Relaxed structures from a DFT study of Nb at the (10-12)[1-210] symmetric tilt grain boundary in hcp Ru

They can include metastable forms and reference structures, such as a clean host or a free molecule. Learned potentials proposed many of the starting structures, and made any amorphous part.

A periodic cell (1 Nb and 127 Ru atoms), relaxed in r2SCAN with the first 24 atoms held:
128
Lattice="5.4082 6.3328 0 -5.4082 6.3328 0 0 0 25.3881" pbc="T T T"
Ru 0 1.257 0
Ru -2.704 3.847 0
Ru 0 3.847 0
Ru 2.704 3.847 0
Ru -2.704 7.59 0
Ru 0 7.59 0
Ru 2.704 7.59 0
Ru 0 10.18 0
Ru -4.056 5.699 1.309
Ru -1.352 5.699 1.309
Ru 1.352 5.699 1.309
Ru 4.056 5.699 1.309
Ru -1.352 2.967 1.952
Ru 1.352 2.968 1.952
Ru -1.352 9.3 1.952
Ru 1.352 9.3 1.952
Ru -1.352 2.967 23.436
Ru 1.352 2.968 23.436
Ru -1.352 9.3 23.436
Ru 1.352 9.3 23.436
Ru -4.056 5.699 24.079
Ru -1.352 5.699 24.079
Ru 1.352 5.699 24.079
Ru 4.056 5.699 24.079
Ru 0 0.972 2.917
Ru -2.704 7.304 2.918
Ru 0 7.305 2.917
Ru 2.704 7.304 2.916
Ru -2.704 4.725 3.441
Ru 0 4.724 3.442
Ru 2.705 4.724 3.441
Ru 0.001 11.057 3.442
Ru -1.352 2.733 4.527
Ru 1.352 2.732 4.53
Ru -1.352 9.065 4.529
Ru 1.352 9.067 4.527
Ru -4.055 6.476 5.019
Ru -1.353 6.476 5.02
Ru 1.353 6.476 5.018
Ru 4.057 6.475 5.018
Ru -2.703 4.458 6.075
Ru 0 4.462 6.07
Ru 2.705 4.462 6.069
Ru 0.002 10.794 6.07
Ru 0.001 1.861 6.615
Ru -2.703 8.195 6.616
Ru 0.001 8.194 6.615
Ru 2.705 8.195 6.616
Ru -4.054 6.181 7.665
Ru -1.351 6.18 7.665
Ru 1.348 6.187 7.655
Ru 4.063 6.187 7.655
Ru -1.35 3.591 8.16
Ru 1.357 3.593 8.155
Ru -1.353 9.926 8.155
Ru 1.355 9.924 8.16
Ru 0.004 1.595 9.229
Ru -2.702 7.93 9.246
Ru 0.001 7.928 9.229
Ru 2.706 7.923 9.249
Ru -2.702 5.349 9.774
Ru 2.706 5.349 9.756
Ru 0.009 5.352 9.771
Ru -0.005 11.684 9.771
Ru 1.347 3.348 10.731
Ru -1.349 3.365 10.745
Ru -1.343 9.68 10.73
Ru 1.352 9.698 10.745
Ru 1.337 7.011 11.338
Ru 4.077 7.011 11.338
Ru -4.061 6.947 11.379
Ru -1.341 6.947 11.379
Ru 0.017 2.478 12.695
Nb 2.71 5.047 12.693
Ru -2.699 5.059 12.69
Ru 0.012 5.055 12.69
Ru -2.701 8.783 12.695
Ru -0.01 8.811 12.695
Ru 2.707 8.805 12.694
Ru -0.003 11.388 12.69
Ru -4.063 6.944 14.008
Ru -1.341 6.944 14.008
Ru 1.336 7.009 14.047
Ru 4.077 7.009 14.048
Ru -1.348 3.367 14.642
Ru 1.353 9.7 14.643
Ru 1.347 3.35 14.657
Ru -1.342 9.682 14.658
Ru 2.706 5.35 15.634
Ru -2.702 5.351 15.617
Ru 0.008 5.353 15.62
Ru -0.004 11.686 15.62
Ru -2.702 7.932 16.14
Ru 2.706 7.924 16.136
Ru 0.003 1.596 16.157
Ru 0.001 7.929 16.157
Ru -1.352 3.591 17.228
Ru 1.356 3.593 17.233
Ru -1.354 9.926 17.233
Ru 1.353 9.924 17.228
Ru -4.054 6.183 17.724
Ru -1.351 6.183 17.724
Ru 1.349 6.189 17.733
Ru 4.062 6.189 17.733
Ru 0.001 1.861 18.774
Ru -2.703 8.195 18.773
Ru 0.001 8.194 18.773
Ru 2.705 8.196 18.773
Ru -2.703 4.458 19.312
Ru 0 4.463 19.317
Ru 2.705 4.463 19.319
Ru 0.002 10.796 19.317
Ru -4.054 6.475 20.368
Ru -1.352 6.475 20.368
Ru 1.353 6.474 20.369
Ru 4.057 6.474 20.369
Ru -1.351 2.734 20.86
Ru 1.353 2.733 20.858
Ru -1.351 9.065 20.858
Ru 1.353 9.067 20.86
Ru -2.703 4.725 21.947
Ru 0 4.724 21.947
Ru 2.705 4.724 21.948
Ru 0.001 11.057 21.947
Ru 0.001 0.973 22.469
Ru -2.704 7.304 22.468
Ru 0 7.305 22.47
Ru 2.704 7.305 22.47

A periodic cell (1 Nb and 127 Ru atoms), relaxed in r2SCAN with the first 24 atoms held:
128
Lattice="5.4082 6.3328 0 -5.4082 6.3328 0 0 0 25.3881" pbc="T T T"
Ru 0 1.257 0
Ru -2.704 3.847 0
Ru 0 3.847 0
Ru 2.704 3.847 0
Ru -2.704 7.59 0
Ru 0 7.59 0
Ru 2.704 7.59 0
Ru 0 10.18 0
Ru -4.056 5.699 1.309
Ru -1.352 5.699 1.309
Ru 1.352 5.699 1.309
Ru 4.056 5.699 1.309
Ru -1.352 2.967 1.952
Ru 1.352 2.968 1.952
Ru -1.352 9.3 1.952
Ru 1.352 9.3 1.952
Ru -1.352 2.967 23.436
Ru 1.352 2.968 23.436
Ru -1.352 9.3 23.436
Ru 1.352 9.3 23.436
Ru -4.056 5.699 24.079
Ru -1.352 5.699 24.079
Ru 1.352 5.699 24.079
Ru 4.056 5.699 24.079
Ru -0.001 0.974 2.914
Ru -2.704 7.305 2.915
Ru 0.002 7.306 2.914
Ru 2.704 7.301 2.925
Ru -2.704 4.726 3.443
Ru 0.001 4.725 3.443
Ru 2.705 4.729 3.445
Ru 0 11.057 3.443
Ru -1.352 2.733 4.529
Ru 1.345 2.746 4.526
Ru -1.344 9.079 4.526
Ru 1.352 9.066 4.529
Ru -4.055 6.487 5.015
Ru -1.352 6.487 5.015
Ru 1.354 6.477 5.023
Ru 4.056 6.477 5.023
Ru -2.703 4.472 6.074
Ru -0.005 4.468 6.058
Ru 2.705 4.456 6.081
Ru 0.007 10.8 6.058
Ru 0.008 1.874 6.624
Ru -2.703 8.204 6.601
Ru -0.006 8.207 6.624
Ru 2.705 8.204 6.623
Ru -4.073 6.179 7.654
Ru -1.333 6.179 7.654
Ru 1.353 6.206 7.665
Ru 4.058 6.206 7.665
Ru -1.351 3.598 8.164
Ru 1.337 3.621 8.154
Ru 1.355 9.93 8.164
Ru -1.334 9.954 8.155
Ru -0.025 1.604 9.253
Nb -2.701 7.94 9.288
Ru 0.029 7.937 9.253
Ru 2.706 7.942 9.266
Ru -2.702 5.332 9.79
Ru -0.011 5.373 9.762
Ru 2.707 5.363 9.766
Ru 0.015 11.707 9.761
Ru -1.339 3.357 10.756
Ru 1.344 3.405 10.769
Ru -1.34 9.738 10.77
Ru 1.342 9.69 10.756
Ru -4.084 6.928 11.431
Ru -1.319 6.928 11.431
Ru 1.35 6.941 11.401
Ru 4.065 6.94 11.401
Ru 0.001 2.465 12.702
Ru 2.709 5.039 12.725
Ru -2.7 5.064 12.686
Ru -2.701 8.789 12.689
Ru 0.006 8.798 12.702
Ru 2.707 8.8 12.699
Ru 0.004 5.047 12.753
Ru 0.005 11.38 12.754
Ru -4.05 6.953 14.034
Ru -1.353 6.953 14.034
Ru 1.357 6.955 14.024
Ru 4.056 6.955 14.024
Ru -1.35 3.34 14.655
Ru 1.359 3.338 14.652
Ru -1.354 9.671 14.651
Ru 1.355 9.672 14.656
Ru -2.702 5.336 15.63
Ru 0.003 5.335 15.623
Ru 2.706 5.338 15.621
Ru 0.001 11.668 15.623
Ru 0 1.589 16.149
Ru 0.004 7.922 16.148
Ru -2.702 7.919 16.151
Ru 2.706 7.92 16.151
Ru -1.351 3.583 17.235
Ru 1.353 3.582 17.232
Ru -1.351 9.915 17.231
Ru 1.353 9.915 17.235
Ru -4.055 6.174 17.728
Ru -1.35 6.174 17.728
Ru 1.354 6.175 17.728
Ru 4.057 6.174 17.728
Ru 0.002 1.854 18.778
Ru -2.703 8.187 18.779
Ru 0.001 8.186 18.778
Ru 2.706 8.187 18.78
Ru -2.703 4.455 19.318
Ru 0.002 4.455 19.317
Ru 2.705 4.454 19.316
Ru 0 10.788 19.318
Ru -4.055 6.468 20.368
Ru -1.351 6.468 20.368
Ru 1.353 6.467 20.368
Ru 4.057 6.467 20.368
Ru -1.351 2.728 20.861
Ru 1.353 2.728 20.861
Ru -1.351 9.061 20.861
Ru 1.353 9.061 20.861
Ru -2.703 4.72 21.948
Ru 0.001 4.721 21.948
Ru 2.705 4.72 21.948
Ru 0.001 11.053 21.948
Ru 0 0.97 22.469
Ru -2.704 7.303 22.47
Ru 0.001 7.303 22.469
Ru 2.704 7.303 22.47

A periodic cell (1 Nb and 127 Ru atoms), relaxed in r2SCAN with the first 24 atoms held:
128
Lattice="5.4082 6.3328 0 -5.4082 6.3328 0 0 0 25.3881" pbc="T T T"
Ru 0 1.257 0
Ru -2.704 3.847 0
Ru 0 3.847 0
Ru 2.704 3.847 0
Ru -2.704 7.59 0
Ru 0 7.59 0
Ru 2.704 7.59 0
Ru 0 10.18 0
Ru -4.056 5.699 1.309
Ru -1.352 5.699 1.309
Ru 1.352 5.699 1.309
Ru 4.056 5.699 1.309
Ru -1.352 2.967 1.952
Ru 1.352 2.968 1.952
Ru -1.352 9.3 1.952
Ru 1.352 9.3 1.952
Ru -1.352 2.967 23.436
Ru 1.352 2.968 23.436
Ru -1.352 9.3 23.436
Ru 1.352 9.3 23.436
Ru -4.056 5.699 24.079
Ru -1.352 5.699 24.079
Ru 1.352 5.699 24.079
Ru 4.056 5.699 24.079
Ru 0.001 0.974 2.915
Ru -2.704 7.307 2.916
Ru 0.001 7.307 2.916
Ru 2.704 7.307 2.916
Ru -2.703 4.728 3.44
Ru 0 4.728 3.441
Ru 2.705 4.727 3.439
Ru 0 11.06 3.439
Ru -1.352 2.736 4.527
Ru 1.351 2.737 4.525
Ru -1.352 9.067 4.528
Ru 1.353 9.07 4.525
Ru -4.056 6.48 5.016
Ru -1.351 6.476 5.017
Ru 1.353 6.481 5.016
Ru 4.057 6.476 5.023
Ru -2.7 4.468 6.067
Ru -0.002 4.468 6.067
Ru 2.709 4.467 6.067
Ru -0.002 10.8 6.067
Ru 0.001 1.868 6.612
Ru -2.702 8.206 6.61
Ru 0.001 8.206 6.61
Ru 2.706 8.201 6.612
Ru -4.059 6.191 7.652
Ru -1.351 6.19 7.665
Ru 1.358 6.191 7.653
Ru 4.058 6.189 7.664
Ru 1.356 3.601 8.148
Ru 1.351 9.935 8.148
Ru -1.349 3.6 8.163
Ru -1.35 9.921 8.166
Ru 0.001 1.613 9.248
Ru -2.713 7.95 9.235
Ru 0.014 7.95 9.235
Ru 2.707 7.946 9.248
Ru -2.726 5.344 9.737
Ru 0.026 5.345 9.738
Ru 2.693 5.363 9.757
Ru 0.015 11.697 9.758
Ru 1.353 3.353 10.739
Ru -1.35 9.723 10.748
Ru 1.353 9.685 10.74
Ru -1.35 3.38 10.76
Nb -1.35 6.89 11.383
Ru -4.091 6.955 11.394
Ru 1.393 6.955 11.395
Ru 4.059 6.953 11.388
Ru 0.018 2.468 12.702
Ru 2.721 5.076 12.707
Ru -2.724 8.808 12.695
Ru 0.027 8.808 12.696
Ru 2.693 8.801 12.701
Ru -0.008 11.408 12.704
Ru -2.734 5.037 12.785
Ru 0.038 5.036 12.782
Ru -4.049 6.953 14.013
Ru 1.35 6.953 14.013
Ru 4.059 6.959 14.016
Ru -1.349 6.978 14.058
Ru -1.35 3.349 14.649
Ru -1.35 9.657 14.647
Ru 1.354 3.345 14.67
Ru 1.356 9.678 14.67
Ru -2.702 5.342 15.624
Ru 0.002 5.342 15.625
Ru 2.712 5.339 15.619
Ru -0.004 11.672 15.62
Ru 0.003 1.588 16.149
Ru 2.705 7.921 16.149
Ru -2.709 7.932 16.158
Ru 0.008 7.932 16.158
Ru -1.351 3.584 17.23
Ru 1.353 3.581 17.236
Ru -1.351 9.923 17.236
Ru 1.353 9.914 17.236
Ru -4.057 6.176 17.728
Ru -1.351 6.176 17.732
Ru 1.357 6.176 17.728
Ru 4.058 6.173 17.722
Ru 0 1.857 18.779
Ru -2.704 8.189 18.782
Ru 0.002 8.189 18.782
Ru 2.707 8.19 18.779
Ru -2.702 4.458 19.316
Ru 0 4.459 19.317
Ru 2.704 4.457 19.318
Ru 0.002 10.79 19.319
Ru -4.056 6.469 20.368
Ru -1.351 6.469 20.37
Ru 1.353 6.469 20.368
Ru 4.057 6.471 20.37
Ru -1.351 2.728 20.862
Ru 1.353 2.73 20.861
Ru -1.351 9.062 20.862
Ru 1.353 9.062 20.861
Ru -2.704 4.722 21.948
Ru 0 4.722 21.948
Ru 2.705 4.721 21.948
Ru 0.001 11.054 21.948
Ru 0 0.972 22.471
Ru -2.704 7.304 22.47
Ru 0 7.303 22.47
Ru 2.705 7.304 22.472

A periodic cell (1 Nb and 127 Ru atoms), relaxed in r2SCAN with the first 24 atoms held:
128
Lattice="5.4082 6.3328 0 -5.4082 6.3328 0 0 0 25.3881" pbc="T T T"
Ru 0 1.257 0
Ru -2.704 3.847 0
Ru 0 3.847 0
Ru 2.704 3.847 0
Ru -2.704 7.59 0
Ru 0 7.59 0
Ru 2.704 7.59 0
Ru 0 10.18 0
Ru -4.056 5.699 1.309
Ru -1.352 5.699 1.309
Ru 1.352 5.699 1.309
Ru 4.056 5.699 1.309
Ru -1.352 2.967 1.952
Ru 1.352 2.968 1.952
Ru -1.352 9.3 1.952
Ru 1.352 9.3 1.952
Ru -1.352 2.967 23.436
Ru 1.352 2.968 23.436
Ru -1.352 9.3 23.436
Ru 1.352 9.3 23.436
Ru -4.056 5.699 24.079
Ru -1.352 5.699 24.079
Ru 1.352 5.699 24.079
Ru 4.056 5.699 24.079
Ru 0.003 0.973 2.914
Ru -2.704 7.304 2.916
Ru -0.002 7.306 2.914
Ru 2.705 7.304 2.919
Ru -2.703 4.719 3.449
Ru 0 4.724 3.441
Ru 2.705 4.721 3.443
Ru 0.001 11.057 3.441
Ru -1.354 2.729 4.527
Ru 1.353 2.732 4.527
Ru -1.353 9.065 4.527
Ru 1.354 9.062 4.528
Ru -4.056 6.474 5.018
Ru -1.351 6.475 5.018
Ru 1.355 6.477 5.012
Ru 4.055 6.477 5.012
Ru -2.703 4.463 6.071
Ru 0 4.461 6.07
Ru 2.705 4.466 6.08
Ru 0.002 10.794 6.07
Ru 0.002 1.871 6.61
Ru -2.703 8.198 6.618
Ru 0.001 8.203 6.61
Ru 2.705 8.181 6.627
Ru 1.337 6.181 7.645
Ru 4.074 6.181 7.646
Ru -4.053 6.184 7.665
Ru -1.352 6.184 7.665
Ru 1.347 3.569 8.149
Ru -1.343 9.902 8.149
Ru -1.339 3.596 8.155
Ru 1.344 9.929 8.155
Ru 2.706 7.962 9.246
Ru -0.006 1.584 9.255
Ru -2.702 7.941 9.255
Ru 0.01 7.918 9.254
Ru -2.702 5.348 9.78
Ru -0.038 5.353 9.778
Nb 2.706 5.354 9.793
Ru 0.042 11.685 9.778
Ru -1.347 3.343 10.749
Ru 1.35 9.676 10.748
Ru 1.339 3.334 10.755
Ru -1.337 9.667 10.756
Ru -4.057 6.948 11.4
Ru -1.346 6.949 11.4
Ru 1.322 6.974 11.409
Ru 4.091 6.975 11.409
Ru -0.002 2.484 12.718
Ru 2.708 5.048 12.735
Ru -2.7 5.07 12.704
Ru 0.004 5.069 12.711
Ru -2.701 8.804 12.697
Ru 0.01 8.817 12.718
Ru 2.707 8.81 12.702
Ru 0.003 11.402 12.712
Ru -4.055 6.958 14.015
Ru -1.349 6.959 14.016
Ru 1.355 6.957 14.025
Ru 4.058 6.958 14.025
Ru -1.354 3.357 14.659
Ru 1.362 3.358 14.655
Ru -1.358 9.69 14.655
Ru 1.358 9.69 14.66
Ru -2.702 5.353 15.625
Ru 0.001 5.352 15.627
Ru 2.706 5.357 15.634
Ru 0.002 11.685 15.627
Ru -2.702 7.934 16.146
Ru 2.706 7.935 16.149
Ru 0.001 1.602 16.15
Ru 0.003 7.934 16.15
Ru -1.351 3.591 17.235
Ru 1.353 3.592 17.235
Ru -1.351 9.925 17.235
Ru 1.353 9.924 17.235
Ru -4.055 6.184 17.727
Ru -1.35 6.184 17.727
Ru 1.352 6.184 17.729
Ru 4.059 6.184 17.729
Ru 0.002 1.863 18.779
Ru -2.703 8.195 18.777
Ru 0.001 8.196 18.779
Ru 2.705 8.196 18.779
Ru -2.703 4.463 19.319
Ru 0.001 4.463 19.32
Ru 2.705 4.463 19.319
Ru 0.001 10.796 19.32
Ru -4.055 6.474 20.368
Ru -1.352 6.474 20.368
Ru 1.353 6.474 20.369
Ru 4.057 6.474 20.369
Ru -1.351 2.733 20.862
Ru 1.353 2.733 20.861
Ru -1.351 9.066 20.861
Ru 1.353 9.066 20.861
Ru -2.703 4.725 21.949
Ru 0.001 4.724 21.949
Ru 2.705 4.724 21.949
Ru 0 11.057 21.949
Ru 0 0.972 22.47
Ru -2.704 7.305 22.47
Ru 0 7.305 22.47
Ru 2.704 7.305 22.471

A periodic cell (1 Nb and 127 Ru atoms), relaxed in r2SCAN with the first 24 atoms held:
128
Lattice="5.4082 6.3328 0 -5.4082 6.3328 0 0 0 25.3881" pbc="T T T"
Ru 0 1.257 0
Ru -2.704 3.847 0
Ru 0 3.847 0
Ru 2.704 3.847 0
Ru -2.704 7.59 0
Ru 0 7.59 0
Ru 2.704 7.59 0
Ru 0 10.18 0
Ru -4.056 5.699 1.309
Ru -1.352 5.699 1.309
Ru 1.352 5.699 1.309
Ru 4.056 5.699 1.309
Ru -1.352 2.967 1.952
Ru 1.352 2.968 1.952
Ru -1.352 9.3 1.952
Ru 1.352 9.3 1.952
Ru -1.352 2.967 23.436
Ru 1.352 2.968 23.436
Ru -1.352 9.3 23.436
Ru 1.352 9.3 23.436
Ru -4.056 5.699 24.079
Ru -1.352 5.699 24.079
Ru 1.352 5.699 24.079
Ru 4.056 5.699 24.079
Ru 0.001 0.972 2.917
Ru -2.702 7.306 2.919
Ru -0.001 7.306 2.919
Ru 2.704 7.304 2.917
Ru -2.702 4.724 3.441
Ru -0.001 4.724 3.441
Ru 2.704 4.725 3.44
Ru 0.001 11.057 3.441
Ru -1.352 2.728 4.533
Ru 1.35 2.732 4.528
Ru -1.352 9.063 4.525
Ru 1.354 9.065 4.528
Ru -4.056 6.474 5.017
Ru -1.351 6.474 5.023
Ru 1.354 6.474 5.017
Ru 4.057 6.475 5.021
Ru -2.704 4.461 6.072
Ru 0.002 4.46 6.071
Ru 2.696 4.473 6.065
Ru 0.011 10.806 6.065
Ru 0.002 1.862 6.619
Ru -2.702 8.202 6.612
Ru 0 8.201 6.612
Ru 2.705 8.195 6.619
Ru -4.049 6.18 7.647
Ru 1.348 6.18 7.647
Ru -1.35 6.186 7.666
Ru 4.057 6.173 7.67
Ru -1.35 9.924 8.14
Ru -1.35 3.593 8.163
Ru 1.362 3.588 8.163
Ru 1.347 9.921 8.163
Ru -2.724 7.919 9.241
Ru 0.025 7.919 9.241
Ru 2.709 7.946 9.25
Ru 0 1.613 9.25
Ru -2.704 5.353 9.768
Ru 0.004 5.353 9.768
Ru 2.676 5.378 9.754
Ru 0.031 11.711 9.754
Ru 1.319 3.345 10.742
Ru 1.388 9.678 10.742
Ru -1.351 3.359 10.757
Nb -1.35 9.739 10.771
Ru -1.349 6.91 11.388
Ru 4.059 6.928 11.393
Ru -4.052 6.956 11.391
Ru 1.355 6.956 11.391
Ru 0.006 2.464 12.707
Ru -2.702 5.052 12.721
Ru 0.008 5.053 12.721
Ru 2.698 5.071 12.749
Ru -2.719 8.796 12.716
Ru 0.021 8.796 12.716
Ru 2.704 8.796 12.707
Ru 0.016 11.404 12.749
Ru -4.056 6.963 14.029
Ru -1.349 6.96 13.999
Ru 1.357 6.962 14.03
Ru 4.059 6.954 14.017
Ru -1.35 9.683 14.646
Ru -1.35 3.356 14.652
Ru 1.346 3.357 14.661
Ru 1.363 9.69 14.661
Ru -2.699 5.349 15.627
Ru -0.001 5.349 15.627
Ru 2.708 5.35 15.623
Ru 0.001 11.682 15.623
Ru -2.702 7.93 16.146
Ru 0.002 7.93 16.146
Ru 0 1.597 16.152
Ru 2.708 7.93 16.152
Ru -1.351 3.59 17.231
Ru 1.354 3.591 17.235
Ru -1.351 9.918 17.228
Ru 1.353 9.924 17.236
Ru -4.055 6.183 17.727
Ru -1.35 6.184 17.727
Ru 1.354 6.182 17.727
Ru 4.058 6.182 17.729
Ru 0.002 1.861 18.779
Ru -2.702 8.195 18.777
Ru 0.001 8.195 18.777
Ru 2.706 8.194 18.779
Ru -2.703 4.462 19.319
Ru 0.001 4.461 19.319
Ru 2.705 4.461 19.317
Ru 0.001 10.794 19.317
Ru -4.055 6.473 20.368
Ru -1.351 6.473 20.368
Ru 1.353 6.473 20.368
Ru 4.057 6.472 20.368
Ru -1.351 2.731 20.86
Ru 1.353 2.732 20.86
Ru -1.351 9.065 20.86
Ru 1.353 9.065 20.86
Ru -2.703 4.723 21.948
Ru 0.001 4.723 21.948
Ru 2.705 4.723 21.948
Ru 0.001 11.056 21.948
Ru 0.001 0.972 22.47
Ru -2.704 7.305 22.47
Ru 0.001 7.304 22.47
Ru 2.704 7.304 22.47

A periodic cell (1 Nb and 127 Ru atoms), relaxed in r2SCAN with the first 24 atoms held:
128
Lattice="5.4082 6.3328 0 -5.4082 6.3328 0 0 0 25.3881" pbc="T T T"
Ru 0 1.257 0
Ru -2.704 3.847 0
Ru 0 3.847 0
Ru 2.704 3.847 0
Ru -2.704 7.59 0
Ru 0 7.59 0
Ru 2.704 7.59 0
Ru 0 10.18 0
Ru -4.056 5.699 1.309
Ru -1.352 5.699 1.309
Ru 1.352 5.699 1.309
Ru 4.056 5.699 1.309
Ru -1.352 2.967 1.952
Ru 1.352 2.968 1.952
Ru -1.352 9.3 1.952
Ru 1.352 9.3 1.952
Ru -1.352 2.967 23.436
Ru 1.352 2.968 23.436
Ru -1.352 9.3 23.436
Ru 1.352 9.3 23.436
Ru -4.056 5.699 24.079
Ru -1.352 5.699 24.079
Ru 1.352 5.699 24.079
Ru 4.056 5.699 24.079
Ru 0 0.972 2.917
Ru -2.704 7.305 2.916
Ru 0.001 7.305 2.917
Ru 2.704 7.305 2.916
Ru -2.704 4.724 3.439
Ru 0 4.725 3.441
Ru 2.704 4.724 3.441
Ru 0.001 11.057 3.441
Ru -1.352 2.733 4.527
Ru 1.352 2.732 4.528
Ru -1.352 9.065 4.528
Ru 1.352 9.065 4.527
Ru -4.055 6.476 5.019
Ru -1.352 6.476 5.019
Ru 1.354 6.474 5.019
Ru 4.056 6.474 5.019
Ru -2.703 4.463 6.067
Ru -0.001 4.464 6.067
Ru 2.706 4.46 6.072
Ru 0.003 10.797 6.067
Ru 0.001 1.862 6.612
Ru -2.703 8.193 6.615
Ru 0.001 8.195 6.613
Ru 2.705 8.194 6.617
Ru -4.053 6.184 7.659
Ru -1.353 6.184 7.659
Ru 1.355 6.181 7.661
Ru 4.056 6.181 7.66
Ru -1.35 3.589 8.15
Ru 1.358 3.594 8.151
Ru -1.354 9.927 8.151
Ru 1.354 9.921 8.15
Ru 0.003 1.598 9.244
Ru 0.001 7.931 9.244
Ru 2.706 7.931 9.241
Ru -2.702 7.947 9.265
Ru 2.706 5.342 9.768
Ru -2.702 5.361 9.767
Ru 0.004 5.36 9.754
Ru -0.001 11.692 9.754
Ru -1.353 3.364 10.728
Ru 1.325 3.359 10.734
Ru -1.322 9.69 10.734
Ru 1.356 9.697 10.728
Ru -4.075 6.93 11.377
Ru -1.327 6.931 11.377
Ru 1.345 6.958 11.373
Ru 4.069 6.959 11.373
Ru -0.072 2.47 12.695
Ru 0.021 5.041 12.69
Ru -2.7 5.077 12.692
Ru 2.709 5.112 12.69
Nb -2.702 8.81 12.695
Ru 0.078 8.802 12.695
Ru 2.707 8.808 12.694
Ru -0.012 11.373 12.691
Ru -4.076 6.928 14.009
Ru -1.328 6.928 14.009
Ru 1.344 6.955 14.012
Ru 4.068 6.956 14.013
Ru -1.353 3.367 14.66
Ru 1.326 3.362 14.654
Ru -1.322 9.694 14.654
Ru 1.357 9.7 14.66
Ru 2.706 5.345 15.623
Ru -2.702 5.363 15.623
Ru 0.004 5.361 15.637
Ru -0.001 11.694 15.637
Ru 0.003 1.6 16.141
Ru -2.702 7.949 16.121
Ru 0.001 7.933 16.141
Ru 2.706 7.933 16.144
Ru -1.351 3.59 17.238
Ru 1.357 3.595 17.237
Ru -1.355 9.928 17.237
Ru 1.353 9.922 17.238
Ru -4.052 6.187 17.729
Ru -1.353 6.187 17.729
Ru 1.355 6.184 17.728
Ru 4.056 6.184 17.728
Ru 0.002 1.863 18.776
Ru -2.703 8.194 18.774
Ru 0.001 8.196 18.776
Ru 2.706 8.195 18.771
Ru -2.703 4.464 19.319
Ru -0.001 4.465 19.32
Ru 2.705 4.461 19.315
Ru 0.003 10.798 19.319
Ru -4.055 6.475 20.368
Ru -1.351 6.476 20.368
Ru 1.354 6.473 20.369
Ru 4.055 6.473 20.369
Ru -1.351 2.733 20.86
Ru 1.353 2.733 20.86
Ru -1.351 9.066 20.86
Ru 1.353 9.066 20.86
Ru -2.704 4.724 21.95
Ru 0.001 4.724 21.948
Ru 2.705 4.724 21.948
Ru 0.001 11.057 21.948
Ru 0 0.972 22.469
Ru -2.704 7.305 22.47
Ru 0.001 7.305 22.469
Ru 2.704 7.305 22.47

A slab (1 Nb and 128 Ru atoms), relaxed in r2SCAN with the first 24 atoms held:
129
Lattice="5.4082 6.3328 0 -5.4082 6.3328 0 0 0 37.48" pbc="T T F"
Ru -1.355 2.979 18.369
Ru 1.349 2.979 18.369
Ru -1.355 9.312 18.369
Ru 1.349 9.312 18.369
Ru -4.059 5.704 19.002
Ru -1.355 5.704 19.002
Ru 1.349 5.704 19.002
Ru 4.053 5.704 19.002
Ru -0.003 1.263 20.306
Ru -2.707 3.853 20.322
Ru -0.003 3.853 20.322
Ru 2.701 3.853 20.322
Ru -2.707 7.596 20.306
Ru -0.003 7.596 20.306
Ru 2.701 7.596 20.306
Ru -0.003 10.186 20.322
Ru -4.059 5.711 21.623
Ru -1.355 5.711 21.623
Ru 1.349 5.712 21.623
Ru 4.053 5.711 21.623
Ru -1.355 2.977 22.276
Ru 1.349 2.977 22.276
Ru -1.355 9.31 22.276
Ru 1.349 9.31 22.276
Nb 1.346 4.212 6.02
Ru 1.352 6.825 6.438
Ru -4.058 6.751 6.474
Ru -1.358 6.793 6.479
Ru 4.06 6.792 6.478
Ru 0.001 2.436 7.402
Ru -2.703 8.77 7.402
Ru -0.014 8.783 7.453
Ru 2.718 8.785 7.452
Ru -0.049 5.042 7.878
Ru 2.751 5.041 7.878
Ru -2.705 5.091 7.916
Ru -0.001 11.422 7.915
Ru -4.057 7.058 8.946
Ru 1.351 7.087 8.938
Ru -1.348 7.068 8.971
Ru 4.049 7.067 8.97
Ru -1.347 3.337 9.522
Ru 1.351 3.329 9.506
Ru -1.359 9.669 9.521
Ru 1.352 9.666 9.514
Ru -2.709 5.334 10.546
Ru 0.002 11.667 10.546
Ru 0.004 5.343 10.558
Ru 2.698 5.342 10.558
Ru 0.001 1.596 11.069
Ru -2.708 7.929 11.071
Ru 0.002 7.927 11.073
Ru 2.699 7.927 11.073
Ru -1.353 3.612 12.14
Ru 1.35 3.614 12.139
Ru -1.355 9.945 12.14
Ru 1.351 9.945 12.138
Ru -4.058 6.194 12.649
Ru -1.355 6.197 12.648
Ru 4.056 6.197 12.648
Ru 1.35 6.202 12.659
Ru -0.003 1.873 13.697
Ru -2.705 8.206 13.698
Ru -0.002 8.205 13.698
Ru 2.702 8.205 13.697
Ru -2.707 4.466 14.233
Ru -0.002 4.468 14.236
Ru 2.701 4.468 14.236
Ru -0.002 10.798 14.233
Ru -4.059 6.487 15.291
Ru -1.355 6.483 15.286
Ru 1.35 6.482 15.29
Ru 4.054 6.484 15.287
Ru -1.355 2.74 15.787
Ru 1.349 2.739 15.786
Ru -1.354 9.073 15.787
Ru 1.349 9.074 15.788
Ru -2.706 4.731 16.864
Ru -0.002 4.729 16.862
Ru 2.703 4.73 16.862
Ru -0.002 11.064 16.865
Ru -0.003 0.98 17.396
Ru -2.706 7.313 17.397
Ru -0.003 7.313 17.398
Ru 2.702 7.314 17.398
Ru -0.003 0.98 23.232
Ru -2.707 7.313 23.231
Ru -0.003 7.313 23.232
Ru 2.701 7.313 23.232
Ru -2.706 4.73 23.766
Ru -0.002 4.73 23.766
Ru 2.702 4.73 23.766
Ru -0.002 11.063 23.766
Ru -1.354 2.742 24.86
Ru 1.35 2.742 24.86
Ru -1.354 9.075 24.86
Ru 1.35 9.075 24.86
Ru -4.058 6.49 25.33
Ru -1.354 6.49 25.33
Ru 1.35 6.49 25.33
Ru 4.054 6.49 25.33
Ru -2.707 4.472 26.396
Ru -0.002 4.472 26.396
Ru 2.702 4.472 26.396
Ru -0.002 10.805 26.396
Ru -0.002 1.861 26.942
Ru -2.706 8.193 26.942
Ru -0.002 8.193 26.942
Ru 2.702 8.193 26.942
Ru -4.057 6.204 27.968
Ru -1.353 6.204 27.968
Ru 1.351 6.204 27.968
Ru 4.055 6.204 27.968
Ru -1.355 3.608 28.525
Ru 1.349 3.608 28.525
Ru -1.355 9.941 28.525
Ru 1.349 9.94 28.525
Ru -0.002 1.621 29.576
Ru -2.706 7.954 29.576
Ru -0.002 7.954 29.576
Ru 2.702 7.954 29.576
Ru -2.705 5.313 30.031
Ru -0.001 5.313 30.031
Ru 2.703 5.313 30.031
Ru -0.001 11.645 30.031
Ru -1.354 3.325 30.985
Ru 1.35 3.325 30.985
Ru -1.354 9.657 30.985
Ru 1.35 9.657 30.985
